Relaxed structures from a DFT study of an adlayer of NH on Al-terminated Al3Ta(110)

They can include metastable forms and reference structures, such as a clean host or a free molecule. Learned potentials proposed many of the starting structures, and made any amorphous part.

A slab (Al66H9N9Ta18), relaxed in rev-vdW-DF2 with the first 48 atoms held:
102
Lattice="10.8783 0 0 -2.7196 12.8247 0 0 0 25" pbc="T T F"
Al 1.36 2.138 6
Al 4.079 2.138 6
Al 6.799 2.138 6
Al 9.518 2.138 6
Al -1.36 6.412 6
Al 1.36 6.412 6
Al 4.079 6.412 6
Al 6.799 6.412 6
Al -1.36 10.687 6
Al 1.36 10.687 6
Al 4.079 10.687 6
Al 6.799 10.687 6
Al 0 0 7.36
Ta 2.72 0 7.36
Al 5.439 0 7.36
Ta 8.159 0 7.36
Ta 0 4.275 7.36
Al 2.72 4.275 7.36
Ta 5.439 4.275 7.36
Al 8.159 4.275 7.36
Al 0 8.55 7.36
Ta 2.72 8.55 7.36
Al 5.439 8.55 7.36
Ta 8.159 8.55 7.36
Al 1.36 2.138 8.72
Al 4.079 2.138 8.72
Al 6.799 2.138 8.72
Al 9.518 2.138 8.72
Al -1.36 6.412 8.72
Al 1.36 6.412 8.72
Al 4.079 6.412 8.72
Al 6.799 6.412 8.72
Al -1.36 10.687 8.72
Al 1.36 10.687 8.72
Al 4.079 10.687 8.72
Al 6.799 10.687 8.72
Ta 0 0 10.079
Al 2.72 0 10.079
Ta 5.439 0 10.079
Al 8.159 0 10.079
Al 0 4.275 10.079
Ta 2.72 4.275 10.079
Al 5.439 4.275 10.079
Ta 8.159 4.275 10.079
Ta 0 8.55 10.079
Al 2.72 8.55 10.079
Ta 5.439 8.55 10.079
Al 8.159 8.55 10.079
Al 1.359 2.124 11.423
Al 4.079 2.142 11.441
Al 9.513 2.13 11.415
Al 1.36 6.416 11.445
Al 4.079 6.421 11.443
Al 6.801 6.411 11.449
Al -1.353 10.697 11.43
Al 1.354 10.68 11.449
Al 4.075 10.684 11.428
Al 6.801 10.701 11.423
Al 6.8 2.157 11.452
Al 9.514 6.405 11.451
Ta 8.135 0.021 12.748
Ta 0.009 4.273 12.774
Al 2.706 4.279 12.838
Ta 8.168 8.557 12.758
Al 2.719 12.815 12.842
Ta 5.426 4.269 12.924
Al 8.176 4.283 12.879
Al -0.006 8.517 12.864
Ta 2.741 8.588 12.921
Al 5.47 8.586 12.89
Ta -0.015 12.807 12.918
Al 8.118 12.821 12.943
Al 4.029 2.131 14.064
Al 6.879 2.069 14.107
Al 1.188 2.189 14.063
Al 9.619 2.151 14.067
Al 1.318 6.349 14.088
Al -1.359 6.417 14.129
Al 4.111 6.464 14.059
Al 6.841 6.502 14.089
Al -1.579 10.614 14.085
Al 1.352 10.677 14.084
Al 6.799 10.7 14.108
Al 4.303 10.797 14.094
N 8.274 1.221 14.895
N 2.6 1.386 14.885
N 5.46 2.841 14.903
N -0.032 5.454 14.908
N 5.478 5.63 14.895
N 2.688 7.198 14.896
N 8.199 7.384 14.912
N 2.849 10.018 14.877
N -0.121 11.377 14.876
H 8.328 0.638 15.729
H 2.595 0.929 15.796
H 5.457 3.284 15.822
H -0.033 4.913 15.771
H 5.473 5.197 15.817
H 2.674 7.627 15.821
H 8.191 7.939 15.767
H 2.87 9.532 15.773
H -0.127 11.861 15.773

A slab (Al66H9N9Ta18), relaxed in rev-vdW-DF2 with the first 48 atoms held:
102
Lattice="10.8783 0 0 -2.7196 12.8247 0 0 0 25" pbc="T T F"
Al 1.36 2.138 6
Al 4.079 2.138 6
Al 6.799 2.138 6
Al 9.518 2.138 6
Al -1.36 6.412 6
Al 1.36 6.412 6
Al 4.079 6.412 6
Al 6.799 6.412 6
Al -1.36 10.687 6
Al 1.36 10.687 6
Al 4.079 10.687 6
Al 6.799 10.687 6
Al 0 0 7.36
Ta 2.72 0 7.36
Al 5.439 0 7.36
Ta 8.159 0 7.36
Ta 0 4.275 7.36
Al 2.72 4.275 7.36
Ta 5.439 4.275 7.36
Al 8.159 4.275 7.36
Al 0 8.55 7.36
Ta 2.72 8.55 7.36
Al 5.439 8.55 7.36
Ta 8.159 8.55 7.36
Al 1.36 2.138 8.72
Al 4.079 2.138 8.72
Al 6.799 2.138 8.72
Al 9.518 2.138 8.72
Al -1.36 6.412 8.72
Al 1.36 6.412 8.72
Al 4.079 6.412 8.72
Al 6.799 6.412 8.72
Al -1.36 10.687 8.72
Al 1.36 10.687 8.72
Al 4.079 10.687 8.72
Al 6.799 10.687 8.72
Ta 0 0 10.079
Al 2.72 0 10.079
Ta 5.439 0 10.079
Al 8.159 0 10.079
Al 0 4.275 10.079
Ta 2.72 4.275 10.079
Al 5.439 4.275 10.079
Ta 8.159 4.275 10.079
Ta 0 8.55 10.079
Al 2.72 8.55 10.079
Ta 5.439 8.55 10.079
Al 8.159 8.55 10.079
Al 1.369 2.14 11.418
Al 6.796 2.14 11.441
Al 9.523 2.138 11.421
Al 1.364 6.411 11.42
Al 4.082 6.406 11.423
Al 6.809 6.419 11.439
Al -1.358 10.69 11.424
Al 1.359 10.677 11.419
Al 4.086 10.697 11.444
Al 6.8 10.703 11.445
Al 4.088 2.15 11.452
Al -1.356 6.428 11.45
Ta 2.728 0.024 12.773
Ta 0.001 4.302 12.771
Al 8.182 4.279 12.84
Ta 2.736 8.572 12.773
Al 5.435 8.555 12.838
Al 0.031 0.036 12.888
Ta 8.171 0.012 12.913
Al 2.703 4.277 12.913
Ta 5.452 4.285 12.919
Al 0.031 8.553 12.91
Ta 8.161 8.562 12.915
Al 2.707 12.798 12.862
Al 3.995 2.115 14.091
Al 6.84 2.125 14.067
Al 1.266 2.175 14.069
Al 9.694 2.23 14.068
Al -1.256 6.397 14.09
Al 1.473 6.442 14.071
Al 6.771 6.414 14.062
Al 3.916 6.492 14.069
Al 4.013 10.628 14.089
Al 1.25 10.707 14.078
Al 6.87 10.73 14.065
Al -1.196 10.777 14.061
N 2.617 1.231 14.879
N 8.29 1.411 14.883
N 5.425 2.872 14.896
N 0.117 5.505 14.877
N 5.33 5.689 14.882
N 8.19 7.138 14.901
N 2.616 9.792 14.887
N 8.284 9.946 14.879
N 5.418 11.416 14.895
H 2.589 0.667 15.725
H 0.139 4.943 15.725
H 2.589 9.229 15.734
H 8.309 0.939 15.786
H 5.437 3.317 15.815
H 5.321 5.221 15.787
H 8.179 7.578 15.821
H 8.291 9.476 15.783
H 5.4 11.863 15.811

A slab (Al66H9N9Ta18), relaxed in rev-vdW-DF2 with the first 48 atoms held:
102
Lattice="10.8783 0 0 -2.7196 12.8247 0 0 0 25" pbc="T T F"
Al 1.36 2.138 6
Al 4.079 2.138 6
Al 6.799 2.138 6
Al 9.518 2.138 6
Al -1.36 6.412 6
Al 1.36 6.412 6
Al 4.079 6.412 6
Al 6.799 6.412 6
Al -1.36 10.687 6
Al 1.36 10.687 6
Al 4.079 10.687 6
Al 6.799 10.687 6
Al 0 0 7.36
Ta 2.72 0 7.36
Al 5.439 0 7.36
Ta 8.159 0 7.36
Ta 0 4.275 7.36
Al 2.72 4.275 7.36
Ta 5.439 4.275 7.36
Al 8.159 4.275 7.36
Al 0 8.55 7.36
Ta 2.72 8.55 7.36
Al 5.439 8.55 7.36
Ta 8.159 8.55 7.36
Al 1.36 2.138 8.72
Al 4.079 2.138 8.72
Al 6.799 2.138 8.72
Al 9.518 2.138 8.72
Al -1.36 6.412 8.72
Al 1.36 6.412 8.72
Al 4.079 6.412 8.72
Al 6.799 6.412 8.72
Al -1.36 10.687 8.72
Al 1.36 10.687 8.72
Al 4.079 10.687 8.72
Al 6.799 10.687 8.72
Ta 0 0 10.079
Al 2.72 0 10.079
Ta 5.439 0 10.079
Al 8.159 0 10.079
Al 0 4.275 10.079
Ta 2.72 4.275 10.079
Al 5.439 4.275 10.079
Ta 8.159 4.275 10.079
Ta 0 8.55 10.079
Al 2.72 8.55 10.079
Ta 5.439 8.55 10.079
Al 8.159 8.55 10.079
Al 6.79 2.144 11.419
Al 9.522 2.147 11.418
Al 1.354 6.409 11.422
Al 4.082 6.406 11.42
Al -1.363 10.683 11.421
Al 1.36 10.679 11.418
Al 4.08 10.687 11.443
Al 6.797 10.688 11.441
Al 1.36 2.149 11.451
Al 4.079 2.145 11.453
Al 6.799 6.414 11.452
Al 9.516 6.417 11.457
Al 0.001 0.007 12.825
Ta 2.715 0.023 12.779
Ta 2.721 8.567 12.771
Al 2.711 12.798 12.85
Ta 5.438 12.808 12.772
Ta -0.004 4.276 12.912
Al 2.717 4.267 12.923
Ta 5.438 4.276 12.917
Al 8.158 4.252 12.909
Al 0.015 8.582 12.894
Al 5.425 8.58 12.856
Ta 8.155 8.558 12.925
Al 6.928 2.037 14.065
Al 9.375 2.041 14.063
Al 1.35 2.109 14.095
Al 4.09 2.095 14.095
Al -1.312 6.42 14.077
Al 6.771 6.378 14.077
Al 1.485 6.517 14.061
Al 3.932 6.508 14.066
Al 1.25 10.717 14.074
Al 4.022 10.699 14.103
Al 6.81 10.748 14.081
Al -1.199 10.775 14.067
N 2.715 1.23 14.91
N -0.104 2.857 14.879
N 5.533 2.87 14.875
N 0.117 5.654 14.888
N 5.315 5.674 14.894
N 8.154 7.183 14.911
N 2.633 9.812 14.867
N 8.252 9.985 14.871
N 5.409 11.557 14.901
H 2.614 9.259 15.72
H 2.712 0.683 15.768
H -0.135 3.329 15.781
H 5.562 3.342 15.777
H 0.154 5.178 15.788
H 5.276 5.2 15.794
H 8.138 7.63 15.827
H 8.257 9.523 15.779
H 5.407 12.095 15.766

A slab (Al66H9N9Ta18), relaxed in rev-vdW-DF2 with the first 48 atoms held:
102
Lattice="10.8783 0 0 -2.7196 12.8247 0 0 0 25" pbc="T T F"
Al 1.36 2.138 6
Al 4.079 2.138 6
Al 6.799 2.138 6
Al 9.518 2.138 6
Al -1.36 6.412 6
Al 1.36 6.412 6
Al 4.079 6.412 6
Al 6.799 6.412 6
Al -1.36 10.687 6
Al 1.36 10.687 6
Al 4.079 10.687 6
Al 6.799 10.687 6
Al 0 0 7.36
Ta 2.72 0 7.36
Al 5.439 0 7.36
Ta 8.159 0 7.36
Ta 0 4.275 7.36
Al 2.72 4.275 7.36
Ta 5.439 4.275 7.36
Al 8.159 4.275 7.36
Al 0 8.55 7.36
Ta 2.72 8.55 7.36
Al 5.439 8.55 7.36
Ta 8.159 8.55 7.36
Al 1.36 2.138 8.72
Al 4.079 2.138 8.72
Al 6.799 2.138 8.72
Al 9.518 2.138 8.72
Al -1.36 6.412 8.72
Al 1.36 6.412 8.72
Al 4.079 6.412 8.72
Al 6.799 6.412 8.72
Al -1.36 10.687 8.72
Al 1.36 10.687 8.72
Al 4.079 10.687 8.72
Al 6.799 10.687 8.72
Ta 0 0 10.079
Al 2.72 0 10.079
Ta 5.439 0 10.079
Al 8.159 0 10.079
Al 0 4.275 10.079
Ta 2.72 4.275 10.079
Al 5.439 4.275 10.079
Ta 8.159 4.275 10.079
Ta 0 8.55 10.079
Al 2.72 8.55 10.079
Ta 5.439 8.55 10.079
Al 8.159 8.55 10.079
Al 1.358 2.12 11.428
Al 4.08 2.131 11.427
Al 6.806 2.138 11.427
Al 9.516 2.125 11.428
Al -1.358 6.42 11.445
Al 1.359 6.418 11.439
Al 4.08 6.419 11.439
Al 6.799 6.421 11.446
Al -1.356 10.702 11.42
Al 6.794 10.702 11.419
Al 1.357 10.689 11.454
Al 4.082 10.689 11.454
Ta 0.006 4.267 12.777
Al 2.721 4.266 12.829
Ta 5.435 4.277 12.773
Ta 8.16 8.556 12.768
Ta 2.718 0.029 12.908
Al 5.441 0.038 12.917
Ta 8.162 0.027 12.907
Al 8.158 4.314 12.86
Al -0.017 8.523 12.858
Al 5.456 8.521 12.856
Ta 2.718 8.562 12.925
Al -0.002 0.007 12.958
Al 1.239 2.19 14.075
Al 4.204 2.219 14.086
Al 6.685 2.228 14.084
Al 9.628 2.2 14.072
Al 1.317 6.349 14.075
Al 4.118 6.349 14.075
Al 6.822 6.414 14.109
Al 9.497 6.408 14.112
Al -1.496 10.619 14.057
Al 6.938 10.621 14.056
Al 1.328 10.728 14.08
Al 4.111 10.724 14.079
N 8.149 1.444 14.843
N 2.729 1.452 14.841
N -0.039 5.473 14.9
N 5.48 5.48 14.899
N 2.718 7.147 14.883
N 8.161 7.363 14.89
N 2.719 9.931 14.915
N 5.554 11.447 14.894
N -0.115 11.453 14.894
H 2.738 0.948 15.726
H 8.139 0.943 15.73
H -0.037 4.939 15.767
H 5.481 4.943 15.764
H 2.717 7.572 15.81
H 8.16 7.901 15.754
H 2.719 9.484 15.831
H -0.15 11.917 15.801
H 5.588 11.91 15.801

A slab (Al66H12N12Ta18), relaxed in rev-vdW-DF2 with the first 48 atoms held:
108
Lattice="10.8783 0 0 -2.7196 12.8247 0 0 0 25" pbc="T T F"
Al 1.36 2.138 6
Al 4.079 2.138 6
Al 6.799 2.138 6
Al 9.518 2.138 6
Al -1.36 6.412 6
Al 1.36 6.412 6
Al 4.079 6.412 6
Al 6.799 6.412 6
Al -1.36 10.687 6
Al 1.36 10.687 6
Al 4.079 10.687 6
Al 6.799 10.687 6
Al 0 0 7.36
Ta 2.72 0 7.36
Al 5.439 0 7.36
Ta 8.159 0 7.36
Ta 0 4.275 7.36
Al 2.72 4.275 7.36
Ta 5.439 4.275 7.36
Al 8.159 4.275 7.36
Al 0 8.55 7.36
Ta 2.72 8.55 7.36
Al 5.439 8.55 7.36
Ta 8.159 8.55 7.36
Al 1.36 2.138 8.72
Al 4.079 2.138 8.72
Al 6.799 2.138 8.72
Al 9.518 2.138 8.72
Al -1.36 6.412 8.72
Al 1.36 6.412 8.72
Al 4.079 6.412 8.72
Al 6.799 6.412 8.72
Al -1.36 10.687 8.72
Al 1.36 10.687 8.72
Al 4.079 10.687 8.72
Al 6.799 10.687 8.72
Ta 0 0 10.079
Al 2.72 0 10.079
Ta 5.439 0 10.079
Al 8.159 0 10.079
Al 0 4.275 10.079
Ta 2.72 4.275 10.079
Al 5.439 4.275 10.079
Ta 8.159 4.275 10.079
Ta 0 8.55 10.079
Al 2.72 8.55 10.079
Ta 5.439 8.55 10.079
Al 8.159 8.55 10.079
Al 4.085 2.126 11.414
Al 1.335 6.417 11.424
Al 4.072 6.402 11.413
Al 6.789 6.406 11.431
Al -1.334 10.64 11.422
Al 1.377 10.667 11.438
Al 1.365 2.147 11.499
Al 6.805 2.148 11.513
Al 9.503 2.181 11.463
Al 9.5 6.421 11.506
Al 4.105 10.696 11.453
Al 6.818 10.688 11.455
Ta -0.04 4.309 12.743
Ta 8.188 0.034 12.812
Al 8.129 4.207 12.845
Al 0.024 8.512 12.835
Ta 2.742 8.53 12.764
Al 8.181 12.708 12.81
Al 2.659 4.338 12.856
Ta 5.383 4.25 12.9
Ta 8.163 8.493 12.909
Al 5.445 8.558 12.864
Ta 0.025 12.764 12.881
Al 2.737 12.79 12.857
Al 3.888 2.163 13.972
Al 6.779 6.34 14.023
Al 3.949 6.518 14.046
Al 0.949 2.133 14.143
Al 1.405 10.538 14.073
Al 6.737 10.645 14.087
Al -1.369 10.657 14.056
Al 4.121 10.69 14.099
N 10.147 1.018 14.206
Al 1.428 6.433 14.166
Al -1.11 6.18 14.441
Al 6.879 1.865 14.472
N 2.459 1.355 14.769
Al 9.392 2.702 14.754
N 5.359 2.838 14.772
N 8.227 7.075 14.818
N 5.32 5.65 14.866
N 2.804 9.745 14.91
N 8.134 9.867 14.921
N 0.056 11.415 14.877
N 5.454 11.694 14.863
N 0.115 3.525 15.008
H 10.126 0.425 15.055
N 0.277 6.492 15.592
H 2.542 0.936 15.697
H 5.298 3.31 15.676
H 0.413 4.26 15.653
H 8.146 7.546 15.721
H 5.403 12.219 15.739
N 8.04 2.239 15.849
H 5.311 5.202 15.782
H 2.811 9.213 15.777
H 8.162 9.433 15.843
H 0.087 11.863 15.793
H 0.315 7.207 16.323
H 7.704 2.871 16.581

A slab (Al66H12N12Ta18), relaxed in rev-vdW-DF2 with the first 48 atoms held:
108
Lattice="10.8783 0 0 -2.7196 12.8247 0 0 0 25" pbc="T T F"
Al 1.36 2.138 6
Al 4.079 2.138 6
Al 6.799 2.138 6
Al 9.518 2.138 6
Al -1.36 6.412 6
Al 1.36 6.412 6
Al 4.079 6.412 6
Al 6.799 6.412 6
Al -1.36 10.687 6
Al 1.36 10.687 6
Al 4.079 10.687 6
Al 6.799 10.687 6
Al 0 0 7.36
Ta 2.72 0 7.36
Al 5.439 0 7.36
Ta 8.159 0 7.36
Ta 0 4.275 7.36
Al 2.72 4.275 7.36
Ta 5.439 4.275 7.36
Al 8.159 4.275 7.36
Al 0 8.55 7.36
Ta 2.72 8.55 7.36
Al 5.439 8.55 7.36
Ta 8.159 8.55 7.36
Al 1.36 2.138 8.72
Al 4.079 2.138 8.72
Al 6.799 2.138 8.72
Al 9.518 2.138 8.72
Al -1.36 6.412 8.72
Al 1.36 6.412 8.72
Al 4.079 6.412 8.72
Al 6.799 6.412 8.72
Al -1.36 10.687 8.72
Al 1.36 10.687 8.72
Al 4.079 10.687 8.72
Al 6.799 10.687 8.72
Ta 0 0 10.079
Al 2.72 0 10.079
Ta 5.439 0 10.079
Al 8.159 0 10.079
Al 0 4.275 10.079
Ta 2.72 4.275 10.079
Al 5.439 4.275 10.079
Ta 8.159 4.275 10.079
Ta 0 8.55 10.079
Al 2.72 8.55 10.079
Ta 5.439 8.55 10.079
Al 8.159 8.55 10.079
Al 4.101 2.091 11.404
Al 1.337 6.444 11.442
Al 4.08 6.406 11.404
Al 6.792 6.395 11.425
Al -1.348 10.639 11.414
Al 1.355 10.68 11.419
Al 4.104 10.71 11.419
Al 1.372 2.138 11.506
Al 6.819 2.129 11.512
Al 9.52 2.191 11.48
Al 9.511 6.418 11.52
Al 6.811 10.675 11.453
Ta 2.707 8.553 12.718
Ta 8.195 0.014 12.817
Al 2.724 4.18 12.788
Al -0.016 8.545 12.778
Al 8.186 12.683 12.81
Ta 5.414 4.21 12.866
Al 8.152 4.205 12.852
Ta 0.014 4.339 12.85
Ta 8.118 8.495 12.916
Al 5.387 8.563 12.855
Ta 0.017 12.745 12.873
Al 2.738 12.767 12.897
Al 3.913 2.108 13.977
Al 6.675 6.325 14.007
Al 3.74 6.412 13.98
Al 1.535 10.525 14.083
Al -1.341 10.639 14.064
Al 3.993 10.648 14.074
Al 6.696 10.626 14.08
N 10.152 0.964 14.221
Al 0.946 2.092 14.169
N 2.083 5.311 14.232
Al -1.168 6.296 14.426
Al 6.869 1.793 14.492
Al 1.389 7.078 14.562
N 2.466 1.334 14.797
Al 9.348 2.617 14.762
N 5.386 2.827 14.752
N 5.171 5.645 14.799
N 8.104 7.079 14.813
N 8.123 9.899 14.918
N 0.127 11.347 14.871
N 5.369 11.612 14.851
N 0.055 3.478 15.025
H 10.142 0.378 15.075
H 2.085 4.721 15.079
H 5.34 3.32 15.646
H 2.554 0.896 15.717
H 0.25 4.198 15.721
H 5.185 5.224 15.73
N 0.054 6.764 15.738
H 8.01 7.549 15.715
H 5.326 12.146 15.721
H 8.139 9.463 15.841
H 0.148 11.826 15.771
N 8.026 2.132 15.883
H -0.254 7.477 16.405
H 7.697 2.751 16.63

A slab (Al66H12N12Ta18), relaxed in rev-vdW-DF2 with the first 48 atoms held:
108
Lattice="10.8783 0 0 -2.7196 12.8247 0 0 0 25" pbc="T T F"
Al 1.36 2.138 6
Al 4.079 2.138 6
Al 6.799 2.138 6
Al 9.518 2.138 6
Al -1.36 6.412 6
Al 1.36 6.412 6
Al 4.079 6.412 6
Al 6.799 6.412 6
Al -1.36 10.687 6
Al 1.36 10.687 6
Al 4.079 10.687 6
Al 6.799 10.687 6
Al 0 0 7.36
Ta 2.72 0 7.36
Al 5.439 0 7.36
Ta 8.159 0 7.36
Ta 0 4.275 7.36
Al 2.72 4.275 7.36
Ta 5.439 4.275 7.36
Al 8.159 4.275 7.36
Al 0 8.55 7.36
Ta 2.72 8.55 7.36
Al 5.439 8.55 7.36
Ta 8.159 8.55 7.36
Al 1.36 2.138 8.72
Al 4.079 2.138 8.72
Al 6.799 2.138 8.72
Al 9.518 2.138 8.72
Al -1.36 6.412 8.72
Al 1.36 6.412 8.72
Al 4.079 6.412 8.72
Al 6.799 6.412 8.72
Al -1.36 10.687 8.72
Al 1.36 10.687 8.72
Al 4.079 10.687 8.72
Al 6.799 10.687 8.72
Ta 0 0 10.079
Al 2.72 0 10.079
Ta 5.439 0 10.079
Al 8.159 0 10.079
Al 0 4.275 10.079
Ta 2.72 4.275 10.079
Al 5.439 4.275 10.079
Ta 8.159 4.275 10.079
Ta 0 8.55 10.079
Al 2.72 8.55 10.079
Ta 5.439 8.55 10.079
Al 8.159 8.55 10.079
Al 1.345 2.138 11.423
Al 4.07 2.14 11.424
Al -1.335 6.394 11.44
Al 1.387 6.419 11.445
Al 6.83 6.362 11.422
Al -1.371 10.667 11.406
Al 6.789 2.154 11.508
Al 9.5 2.158 11.492
Al 4.098 6.41 11.46
Al 1.37 10.684 11.454
Al 4.066 10.725 11.462
Al 6.791 10.687 11.495
Ta 8.128 0.012 12.778
Al 8.166 4.246 12.846
Al 5.48 8.434 12.803
Ta 2.772 8.58 12.799
Al 2.678 12.734 12.812
Ta -0.057 12.789 12.766
Al 8.119 12.807 12.82
Ta 5.446 4.23 12.912
Ta 0.02 4.257 12.906
Al 2.729 4.256 12.864
Ta 8.196 8.53 12.881
Al 0.04 8.6 12.891
Al 4.061 1.993 14.016
Al 1.397 2.074 14.022
Al -1.32 10.739 14.038
Al -1.334 6.365 14.052
Al 4.023 6.379 14.092
Al 6.793 6.414 14.056
Al 1.401 6.511 14.052
N 4.696 9.52 14.218
Al 1.259 10.656 14.237
Al 6.4 10.656 14.169
Al 6.905 1.88 14.421
Al 9.416 1.867 14.397
N 8.009 9.994 14.734
Al 3.869 11.157 14.714
N -0.015 2.901 14.769
N 5.427 2.872 14.788
N 2.704 1.168 14.891
N 0.08 5.633 14.903
N 5.427 5.61 14.921
N 8.192 7.2 14.893
N 2.753 7.446 14.856
N 5.466 11.984 15.035
H 4.681 8.905 15.051
H 8.076 9.529 15.643
N 8.173 2.02 15.718
H 0.031 3.338 15.69
H 5.338 3.295 15.713
H 2.658 7.998 15.712
N 2.367 10.918 15.692
H 5.662 12.724 15.713
H 2.691 0.653 15.768
H 0.093 5.214 15.833
H 5.466 5.17 15.84
H 8.215 7.64 15.814
H 2.096 11.585 16.419
H 8.193 2.7 16.481

A slab (Al66H12N12Ta18), relaxed in rev-vdW-DF2 with the first 48 atoms held:
108
Lattice="10.8783 0 0 -2.7196 12.8247 0 0 0 25" pbc="T T F"
Al 1.36 2.138 6
Al 4.079 2.138 6
Al 6.799 2.138 6
Al 9.518 2.138 6
Al -1.36 6.412 6
Al 1.36 6.412 6
Al 4.079 6.412 6
Al 6.799 6.412 6
Al -1.36 10.687 6
Al 1.36 10.687 6
Al 4.079 10.687 6
Al 6.799 10.687 6
Al 0 0 7.36
Ta 2.72 0 7.36
Al 5.439 0 7.36
Ta 8.159 0 7.36
Ta 0 4.275 7.36
Al 2.72 4.275 7.36
Ta 5.439 4.275 7.36
Al 8.159 4.275 7.36
Al 0 8.55 7.36
Ta 2.72 8.55 7.36
Al 5.439 8.55 7.36
Ta 8.159 8.55 7.36
Al 1.36 2.138 8.72
Al 4.079 2.138 8.72
Al 6.799 2.138 8.72
Al 9.518 2.138 8.72
Al -1.36 6.412 8.72
Al 1.36 6.412 8.72
Al 4.079 6.412 8.72
Al 6.799 6.412 8.72
Al -1.36 10.687 8.72
Al 1.36 10.687 8.72
Al 4.079 10.687 8.72
Al 6.799 10.687 8.72
Ta 0 0 10.079
Al 2.72 0 10.079
Ta 5.439 0 10.079
Al 8.159 0 10.079
Al 0 4.275 10.079
Ta 2.72 4.275 10.079
Al 5.439 4.275 10.079
Ta 8.159 4.275 10.079
Ta 0 8.55 10.079
Al 2.72 8.55 10.079
Ta 5.439 8.55 10.079
Al 8.159 8.55 10.079
Al 1.369 2.139 11.398
Al 9.508 2.139 11.429
Al 4.097 2.151 11.424
Al 6.788 6.394 11.433
Al 9.49 6.371 11.434
Al -1.359 10.673 11.419
Al 6.808 2.155 11.498
Al 1.369 6.401 11.454
Al 4.079 6.453 11.468
Al 1.377 10.701 11.468
Al 4.058 10.728 11.477
Al 6.795 10.69 11.468
Ta 8.188 0.011 12.749
Ta 2.745 0.018 12.774
Al 0.025 0.082 12.832
Ta -0.01 4.227 12.766
Al 2.706 4.248 12.846
Al 8.169 4.247 12.842
Al 2.763 12.813 12.797
Ta 5.44 4.241 12.9
Al -0.017 8.369 12.864
Ta 8.133 8.535 12.893
Ta 2.675 8.57 12.891
Al 5.425 8.632 12.932
Al 4.05 2.095 14.038
Al 6.753 6.406 14.048
Al -0.988 10.647 13.994
Al 1.246 2.19 14.051
Al -1.331 6.311 14.101
Al 1.325 6.274 14.102
Al 3.958 6.32 14.065
Al 6.874 10.777 14.08
Al 9.588 2.14 14.177
N 4.232 9.461 14.234
N 0.736 9.535 14.303
Al 7.067 1.836 14.471
Al 1.376 11.307 14.545
Al 4.073 11.241 14.743
N 5.545 2.793 14.789
N 8.382 9.993 14.787
N 2.629 1.347 14.894
N -0.012 5.366 14.929
N 5.379 5.612 14.917
N 8.162 7.162 14.891
N 2.629 7.298 14.861
N 5.747 11.878 14.999
H 4.3 8.894 15.096
H 0.744 8.962 15.162
N 8.453 2.129 15.626
H 5.474 3.275 15.689
H 8.341 9.563 15.713
H 6.011 12.616 15.659
H 2.592 0.827 15.768
H -0.035 4.8 15.774
H 5.421 5.184 15.843
H 8.15 7.612 15.806
H 2.647 7.787 15.76
N 2.628 11.419 15.854
H 8.484 2.819 16.381
H 2.625 12.243 16.463

A slab (Al66H15N15Ta18), relaxed in rev-vdW-DF2 with the first 48 atoms held:
114
Lattice="10.8783 0 0 -2.7196 12.8247 0 0 0 25" pbc="T T F"
Al 1.36 2.138 6
Al 4.079 2.138 6
Al 6.799 2.138 6
Al 9.518 2.138 6
Al -1.36 6.412 6
Al 1.36 6.412 6
Al 4.079 6.412 6
Al 6.799 6.412 6
Al -1.36 10.687 6
Al 1.36 10.687 6
Al 4.079 10.687 6
Al 6.799 10.687 6
Al 0 0 7.36
Ta 2.72 0 7.36
Al 5.439 0 7.36
Ta 8.159 0 7.36
Ta 0 4.275 7.36
Al 2.72 4.275 7.36
Ta 5.439 4.275 7.36
Al 8.159 4.275 7.36
Al 0 8.55 7.36
Ta 2.72 8.55 7.36
Al 5.439 8.55 7.36
Ta 8.159 8.55 7.36
Al 1.36 2.138 8.72
Al 4.079 2.138 8.72
Al 6.799 2.138 8.72
Al 9.518 2.138 8.72
Al -1.36 6.412 8.72
Al 1.36 6.412 8.72
Al 4.079 6.412 8.72
Al 6.799 6.412 8.72
Al -1.36 10.687 8.72
Al 1.36 10.687 8.72
Al 4.079 10.687 8.72
Al 6.799 10.687 8.72
Ta 0 0 10.079
Al 2.72 0 10.079
Ta 5.439 0 10.079
Al 8.159 0 10.079
Al 0 4.275 10.079
Ta 2.72 4.275 10.079
Al 5.439 4.275 10.079
Ta 8.159 4.275 10.079
Ta 0 8.55 10.079
Al 2.72 8.55 10.079
Ta 5.439 8.55 10.079
Al 8.159 8.55 10.079
Al 4.099 2.079 11.389
Al 6.819 6.354 11.389
Al -1.34 10.629 11.389
Al 1.371 2.131 11.494
Al 6.811 2.129 11.504
Al 9.521 2.193 11.467
Al -1.348 6.404 11.504
Al 4.091 6.406 11.494
Al 1.363 6.468 11.468
Al 1.372 10.679 11.504
Al 4.082 10.743 11.468
Al 6.811 10.681 11.494
Ta 8.182 0.053 12.83
Al 2.742 4.153 12.754
Al 8.155 4.205 12.84
Ta 0.024 4.328 12.83
Al 5.461 8.428 12.754
Al -0.004 8.48 12.84
Ta 2.743 8.603 12.83
Al 8.181 12.703 12.754
Al 2.715 12.755 12.84
Ta 5.426 4.167 12.86
Ta 8.146 8.442 12.86
Ta -0.013 12.717 12.86
Al 3.914 2.06 13.96
Al 6.635 6.335 13.96
Al -1.524 10.61 13.96
Al 0.983 2.086 14.149
Al 3.704 6.361 14.148
Al 6.423 10.636 14.149
N 10.208 0.977 14.169
N 2.05 5.251 14.169
N 4.77 9.527 14.169
Al 6.89 1.884 14.438
Al -1.268 6.159 14.437
Al 1.452 10.434 14.437
Al 9.388 2.609 14.718
Al 1.23 6.883 14.718
Al 3.95 11.158 14.718
N 2.476 1.302 14.797
N 5.355 2.797 14.764
N 5.196 5.577 14.797
N 8.075 7.073 14.763
N 7.916 9.851 14.797
N -0.083 11.348 14.763
H 10.214 0.356 14.996
N 0.09 3.462 15.002
H 2.057 4.631 14.996
N 2.81 7.736 15.002
H 4.775 8.905 14.996
N 5.53 12.011 15.002
H 2.576 0.892 15.729
H 5.284 3.275 15.664
H 0.232 4.209 15.687
H 5.297 5.166 15.728
H 8.004 7.55 15.664
H 2.953 8.483 15.688
H 8.016 9.442 15.728
H -0.154 11.826 15.663
H 5.673 12.758 15.688
N 8.05 2.181 15.838
N -0.108 6.456 15.838
N 2.612 10.731 15.838
H 7.767 2.781 16.615
H -0.392 7.056 16.615
H 2.327 11.331 16.616
